Relaxed structures: P4/mmm NbIr(100) on I4/mmm Bi2O2Te(101)

7 cells of NbIr(100) on 3 of Bi2O2Te(101), with [02-1] along [1-1-1]; the film is strained by +4.5% and −1.3% in the plane and −1.3% along its normal. The learned potential PET-MAD placed the film on the substrate, for up to three pairs of terminations. DFT then relaxed up to 6 Å on each side of the interface, with the rest of the substrate held and the rest of the film rigid, and the same atoms of each slab alone.

The interface (36 Bi, 35 Ir, 35 Nb, 36 O and 18 Te atoms), relaxed in r2SCAN+rVV10:
160
Lattice="1.9898 6.6526 0 -11.939 0 0 0 0 50.4" pbc="T T F"
Bi -7.969 1.499 7.206
Bi -3.989 1.499 7.206
Bi -0.01 1.499 7.206
O -9.95 2.646 7.463
O -5.971 2.646 7.463
O -1.991 2.646 7.463
Te -7.959 5.936 8.137
Te -3.979 5.936 8.137
Te 0.001 5.936 8.137
O -7.96 2.259 9.253
O -3.98 2.259 9.253
O 0 2.259 9.253
Bi -9.951 3.418 9.484
Bi -5.971 3.418 9.484
Bi -1.991 3.418 9.484
Bi -7.96 0.477 10.803
Bi -3.98 0.477 10.803
Bi -0.001 0.477 10.803
O -9.948 1.7 11.112
O -5.968 1.7 11.112
O -1.988 1.7 11.112
Te -7.959 4.761 12.045
Te -3.98 4.761 12.045
Te 0 4.761 12.045
O -7.959 1.137 12.995
O -3.98 1.137 12.995
O 0 1.137 12.995
Bi -9.949 2.31 13.362
Bi -5.97 2.31 13.362
Bi -1.99 2.31 13.362
Bi -9.949 6.022 14.526
Bi -5.97 6.022 14.526
Bi -1.99 6.022 14.526
O -9.949 0.542 14.894
O -5.969 0.542 14.894
O -1.99 0.542 14.894
Te -7.959 3.571 15.843
Te -3.98 3.571 15.843
Te 0 3.571 15.843
O -9.949 6.6 16.792
O -5.969 6.6 16.792
O -1.99 6.6 16.792
Bi -9.949 1.12 17.16
Bi -5.97 1.12 17.16
Bi -1.99 1.12 17.16
Bi -9.949 4.832 18.323
Bi -5.97 4.832 18.323
Bi -1.99 4.832 18.323
O -7.959 6.005 18.691
O -3.98 6.005 18.691
O 0 6.005 18.691
Te -7.959 2.381 19.64
Te -3.98 2.381 19.64
Te 0 2.381 19.64
O -9.949 5.409 20.59
O -5.969 5.409 20.59
O -1.99 5.409 20.59
Bi -7.959 6.582 20.957
Bi -3.98 6.582 20.957
Bi 0 6.582 20.957
Bi -9.949 3.642 22.121
Bi -5.97 3.642 22.121
Bi -1.99 3.642 22.121
O -7.959 4.814 22.489
O -3.98 4.814 22.489
O 0 4.814 22.489
Te -7.932 1.172 23.436
Te -0.057 1.193 23.465
Te -4.016 1.284 23.63
O -9.937 4.361 24.312
O -5.976 4.254 24.358
O -2.035 4.311 24.403
Bi -7.952 5.368 24.704
Bi -3.988 5.357 24.74
Bi 0.001 5.436 24.756
Bi -9.915 2.505 25.637
Bi -5.883 2.537 25.912
Bi -1.894 2.635 25.997
O -7.973 3.553 26.032
O 0.073 3.638 26.027
O -4.113 3.737 26.211
Bi 1.025 6.591 27.904
Te -4.042 0.271 28.019
Bi -7.978 5.458 28.167
Te -10.607 1.733 28.441
Bi -2.788 3.54 28.995
O -6.272 3.298 29.137
Te -7.204 0.038 29.234
O -8.871 3.653 29.203
O 0.484 4.219 29.353
Nb -7.739 2.6 30.368
Nb -2.544 0.996 30.511
Nb -10.01 4.969 30.457
Nb -0.321 3.041 30.637
Nb -5.19 3.934 30.598
Nb -2.843 6.073 30.645
Nb -9.708 0.328 30.731
Ir -0.177 0.668 32.001
Ir -5.006 1.728 31.993
Ir -2.69 3.562 31.961
Ir -0.445 5.458 32.038
Ir -5.313 6.482 31.993
Ir -9.927 2.706 32.094
Ir -7.562 4.619 32.087
Nb -2.666 1.204 33.413
Nb -7.388 2.189 33.407
Nb -9.681 0.331 33.545
Nb -0.381 3.108 33.514
Nb -5.145 4.117 33.48
Nb -9.974 5.052 33.472
Nb -2.88 5.96 33.469
Ir -0.203 0.754 34.844
Ir -5.018 1.708 34.845
Ir -2.749 3.594 34.832
Ir -5.3 6.481 34.836
Ir -9.856 2.68 34.865
Ir -7.573 4.556 34.868
Ir -0.462 5.506 34.861
Nb -9.71 0.284 36.255
Nb -2.603 1.235 36.255
Nb -7.435 2.185 36.255
Nb -0.329 3.135 36.255
Nb -5.161 4.086 36.255
Nb -9.994 5.036 36.255
Nb -2.887 5.987 36.255
Ir -0.187 0.759 37.664
Ir -5.019 1.71 37.664
Ir -9.852 2.66 37.664
Ir -2.745 3.611 37.664
Ir -7.578 4.561 37.664
Ir -0.471 5.511 37.664
Ir -5.304 6.462 37.664
Nb -9.712 0.285 39.074
Nb -2.605 1.235 39.074
Nb -7.438 2.186 39.074
Nb -0.331 3.136 39.074
Nb -5.164 4.086 39.074
Nb -9.996 5.037 39.074
Nb -2.89 5.987 39.074
Ir -0.187 0.758 40.478
Ir -5.019 1.708 40.478
Ir -9.851 2.659 40.478
Ir -2.745 3.609 40.478
Ir -7.577 4.56 40.478
Ir -0.471 5.51 40.478
Ir -5.303 6.46 40.478
Nb -9.714 0.285 42.042
Nb -2.608 1.235 42.042
Nb -7.44 2.186 42.042
Nb -0.334 3.136 42.042
Nb -5.166 4.086 42.042
Nb -9.998 5.037 42.042
Nb -2.892 5.987 42.042
Ir -0.186 0.759 43.167
Ir -5.019 1.709 43.167
Ir -9.851 2.66 43.167
Ir -2.745 3.61 43.167
Ir -7.577 4.56 43.167
Ir -0.47 5.511 43.167
Ir -5.303 6.461 43.167

The strained slab of P4/mmm NbIr(100) alone (35 Ir and 35 Nb atoms), relaxed in r2SCAN+rVV10:
70
Lattice="1.9898 6.6526 0 -11.939 0 0 0 0 25.6" pbc="T T F"
Nb -9.954 5.051 6.58
Nb -2.863 5.996 6.551
Nb -9.851 0.196 6.652
Nb -2.74 1.149 6.681
Nb -7.452 2.159 6.726
Nb -0.251 3.169 6.715
Nb -4.996 4.176 6.689
Ir -0.212 0.762 7.833
Ir -5.042 1.724 7.836
Ir -9.832 2.645 7.841
Ir -2.704 3.592 7.838
Ir -7.549 4.543 7.831
Ir -5.321 6.464 7.845
Ir -0.466 5.506 7.854
Nb -9.717 0.274 9.309
Nb -2.612 1.226 9.333
Nb -7.438 2.18 9.348
Nb -0.307 3.134 9.343
Nb -5.143 4.087 9.328
Nb -9.98 5.033 9.275
Nb -2.889 5.983 9.261
Ir -0.184 0.748 10.716
Ir -5.013 1.698 10.714
Ir -9.845 2.66 10.716
Ir -2.737 3.615 10.715
Ir -7.57 4.562 10.718
Ir -0.467 5.509 10.721
Ir -5.3 6.454 10.72
Nb -9.704 0.28 12.119
Nb -2.598 1.23 12.119
Nb -7.43 2.181 12.119
Nb -0.324 3.131 12.119
Nb -5.156 4.082 12.119
Nb -9.989 5.032 12.119
Nb -2.882 5.982 12.119
Ir -0.182 0.755 13.527
Ir -5.014 1.706 13.527
Ir -9.846 2.656 13.527
Ir -2.74 3.606 13.527
Ir -7.572 4.557 13.527
Ir -0.466 5.507 13.527
Ir -5.298 6.457 13.527
Nb -9.707 0.281 14.937
Nb -2.6 1.231 14.937
Nb -7.433 2.181 14.937
Nb -0.326 3.132 14.937
Nb -5.158 4.082 14.937
Nb -9.991 5.032 14.937
Nb -2.884 5.983 14.937
Ir -0.181 0.754 16.341
Ir -5.014 1.704 16.341
Ir -9.846 2.655 16.341
Ir -2.74 3.605 16.341
Ir -7.572 4.555 16.341
Ir -0.465 5.506 16.341
Ir -5.298 6.456 16.341
Nb -9.709 0.281 17.905
Nb -2.602 1.231 17.905
Nb -7.435 2.181 17.905
Nb -0.328 3.132 17.905
Nb -5.161 4.082 17.905
Nb -9.993 5.032 17.905
Nb -2.887 5.983 17.905
Ir -0.181 0.755 19.03
Ir -5.013 1.705 19.03
Ir -9.846 2.655 19.03
Ir -2.739 3.606 19.03
Ir -7.572 4.556 19.03
Ir -0.465 5.507 19.03
Ir -5.298 6.457 19.03

The interface (36 Bi, 35 Ir, 35 Nb, 36 O and 18 Te atoms), relaxed in r2SCAN+rVV10:
160
Lattice="1.9898 6.6526 0 -11.939 0 0 0 0 50.4" pbc="T T F"
Bi -7.969 1.499 7.222
Bi -3.989 1.499 7.222
Bi -0.01 1.499 7.222
O -9.95 2.646 7.479
O -5.971 2.646 7.479
O -1.991 2.646 7.479
Te -7.959 5.936 8.153
Te -3.979 5.936 8.153
Te 0.001 5.936 8.153
O -7.96 2.259 9.268
O -3.98 2.259 9.268
O 0 2.259 9.268
Bi -9.951 3.418 9.5
Bi -5.971 3.418 9.5
Bi -1.991 3.418 9.5
Bi -7.96 0.477 10.819
Bi -3.98 0.477 10.819
Bi -0.001 0.477 10.819
O -9.948 1.7 11.127
O -5.968 1.7 11.127
O -1.988 1.7 11.127
Te -7.959 4.761 12.061
Te -3.98 4.761 12.061
Te 0 4.761 12.061
O -7.959 1.137 13.011
O -3.98 1.137 13.011
O 0 1.137 13.011
Bi -9.949 2.31 13.378
Bi -5.97 2.31 13.378
Bi -1.99 2.31 13.378
Bi -9.949 6.022 14.542
Bi -5.97 6.022 14.542
Bi -1.99 6.022 14.542
O -9.949 0.542 14.909
O -5.969 0.542 14.909
O -1.99 0.542 14.909
Te -7.959 3.571 15.859
Te -3.98 3.571 15.859
Te 0 3.571 15.859
O -9.949 6.6 16.808
O -5.969 6.6 16.808
O -1.99 6.6 16.808
Bi -9.949 1.12 17.176
Bi -5.97 1.12 17.176
Bi -1.99 1.12 17.176
Bi -9.949 4.832 18.339
Bi -5.97 4.832 18.339
Bi -1.99 4.832 18.339
O -7.959 6.005 18.707
O -3.98 6.005 18.707
O 0 6.005 18.707
Te -7.959 2.381 19.656
Te -3.98 2.381 19.656
Te 0 2.381 19.656
O -9.949 5.409 20.606
O -5.969 5.409 20.606
O -1.99 5.409 20.606
Bi -7.959 6.582 20.973
Bi -3.98 6.582 20.973
Bi 0 6.582 20.973
Bi -9.949 3.642 22.137
Bi -5.97 3.642 22.137
Bi -1.99 3.642 22.137
O -7.959 4.814 22.504
O -3.98 4.814 22.504
O 0 4.814 22.504
Te -7.961 1.216 23.419
Te -3.98 1.196 23.436
Te -0.006 1.174 23.404
O -2.017 4.348 24.352
O -9.902 4.356 24.364
O -5.985 4.351 24.36
Bi -7.954 5.492 24.623
Bi -3.991 5.465 24.639
Bi 0.012 5.495 24.615
O 0.049 3.644 25.814
O -4.027 3.727 25.998
Bi -9.926 2.8 26.085
Bi -5.979 2.783 26.109
Bi -1.976 2.874 26.074
O -7.963 3.783 26.074
O -1.899 4.475 27.431
O -6.01 4.038 27.817
O -10.02 4.072 27.764
Bi 0.088 5.368 28.191
Bi -7.956 5.016 28.47
Te -4.065 1.15 28.592
Bi -3.956 4.73 28.69
Te -7.964 1.267 29.149
Te -0.231 1.866 29.119
Ir -3.358 2.7 30.626
Ir -0.722 4.384 30.617
Ir -5.594 0.734 30.707
Ir -10.146 1.427 30.747
Ir 1.519 6.333 30.712
Ir -7.98 3.512 30.757
Ir -5.888 5.614 30.765
Nb -3.053 0.152 31.775
Nb -10.497 3.831 31.815
Nb -0.973 1.997 31.924
Nb -5.532 3.229 31.852
Nb -3.168 5.08 31.94
Nb -8.226 5.819 32.069
Nb -7.843 1.178 32.175
Ir -3.214 2.608 33.425
Ir -0.886 4.425 33.442
Ir -5.44 0.717 33.461
Ir -10.379 1.661 33.491
Ir -8.018 3.52 33.528
Ir -5.667 5.36 33.505
Ir 1.333 6.308 33.459
Nb -3.051 0.187 34.797
Nb -0.833 2.058 34.881
Nb -5.626 3.022 34.877
Nb -10.416 4.003 34.858
Nb -3.268 4.966 34.874
Nb -8.128 5.927 34.916
Nb -7.912 1.12 34.953
Ir -5.463 0.668 36.298
Ir -10.296 1.618 36.298
Ir -3.189 2.568 36.298
Ir -8.022 3.519 36.298
Ir -0.915 4.469 36.298
Ir -5.747 5.419 36.298
Ir 1.359 6.37 36.298
Nb -3.047 0.192 37.706
Nb -7.879 1.143 37.706
Nb -0.773 2.093 37.706
Nb -5.605 3.043 37.706
Nb -10.438 3.994 37.706
Nb -3.331 4.944 37.706
Nb -8.164 5.895 37.706
Ir -5.461 0.667 39.112
Ir -10.293 1.618 39.112
Ir -3.187 2.568 39.112
Ir -8.019 3.519 39.112
Ir -0.913 4.469 39.112
Ir -5.745 5.419 39.112
Ir 1.361 6.37 39.112
Nb -3.045 0.191 40.489
Nb -7.877 1.142 40.489
Nb -0.771 2.092 40.489
Nb -5.603 3.043 40.489
Nb -10.435 3.993 40.489
Nb -3.329 4.943 40.489
Nb -8.161 5.894 40.489
Ir -5.459 0.664 42.024
Ir -10.291 1.614 42.024
Ir -3.185 2.564 42.024
Ir -8.017 3.515 42.024
Ir -0.911 4.465 42.024
Ir -5.743 5.415 42.024
Ir 1.363 6.366 42.024
Nb -3.048 0.188 43.151
Nb -7.88 1.139 43.151
Nb -0.774 2.089 43.151
Nb -5.606 3.039 43.151
Nb -10.439 3.99 43.151
Nb -3.332 4.94 43.151
Nb -8.165 5.891 43.151

The strained slab of P4/mmm NbIr(100) alone (35 Ir and 35 Nb atoms), relaxed in r2SCAN+rVV10:
70
Lattice="1.9898 6.6526 0 -11.939 0 0 0 0 25.6" pbc="T T F"
Ir -5.473 0.584 6.634
Ir -10.305 1.534 6.634
Ir -3.198 2.484 6.634
Ir -8.031 3.435 6.634
Ir -0.924 4.385 6.634
Ir -5.757 5.335 6.634
Ir 1.35 6.286 6.634
Nb -3.057 0.108 7.743
Nb -7.89 1.059 7.743
Nb -0.783 2.009 7.743
Nb -5.616 2.96 7.743
Nb -10.448 3.91 7.743
Nb -3.342 4.86 7.743
Nb -8.174 5.811 7.743
Ir -5.473 0.583 9.304
Ir -10.305 1.533 9.304
Ir -3.199 2.483 9.304
Ir -8.031 3.434 9.304
Ir -0.925 4.384 9.304
Ir -5.757 5.334 9.304
Ir 1.349 6.285 9.304
Nb -3.057 0.108 10.695
Nb -7.889 1.058 10.695
Nb -0.783 2.009 10.695
Nb -5.615 2.959 10.695
Nb -10.448 3.909 10.695
Nb -3.341 4.86 10.695
Nb -8.174 5.81 10.695
Ir -5.473 0.583 12.125
Ir -10.306 1.533 12.125
Ir -3.199 2.483 12.125
Ir -8.031 3.434 12.125
Ir -0.925 4.384 12.125
Ir -5.757 5.334 12.125
Ir 1.349 6.285 12.125
Nb -3.057 0.107 13.533
Nb -7.889 1.058 13.533
Nb -0.783 2.008 13.533
Nb -5.615 2.958 13.533
Nb -10.448 3.909 13.533
Nb -3.341 4.859 13.533
Nb -8.174 5.809 13.533
Ir -5.471 0.582 14.939
Ir -10.303 1.533 14.939
Ir -3.197 2.483 14.939
Ir -8.029 3.434 14.939
Ir -0.923 4.384 14.939
Ir -5.755 5.334 14.939
Ir 1.351 6.285 14.939
Nb -3.055 0.106 16.316
Nb -7.887 1.057 16.316
Nb -0.78 2.007 16.316
Nb -5.613 2.958 16.316
Nb -10.445 3.908 16.316
Nb -3.339 4.858 16.316
Nb -8.171 5.809 16.316
Ir -5.469 0.579 17.851
Ir -10.301 1.529 17.851
Ir -3.195 2.479 17.851
Ir -8.027 3.43 17.851
Ir -0.921 4.38 17.851
Ir -5.753 5.33 17.851
Ir 1.354 6.281 17.851
Nb -3.058 0.103 18.978
Nb -7.89 1.054 18.978
Nb -0.784 2.004 18.978
Nb -5.616 2.954 18.978
Nb -10.449 3.905 18.978
Nb -3.342 4.855 18.978
Nb -8.175 5.805 18.978
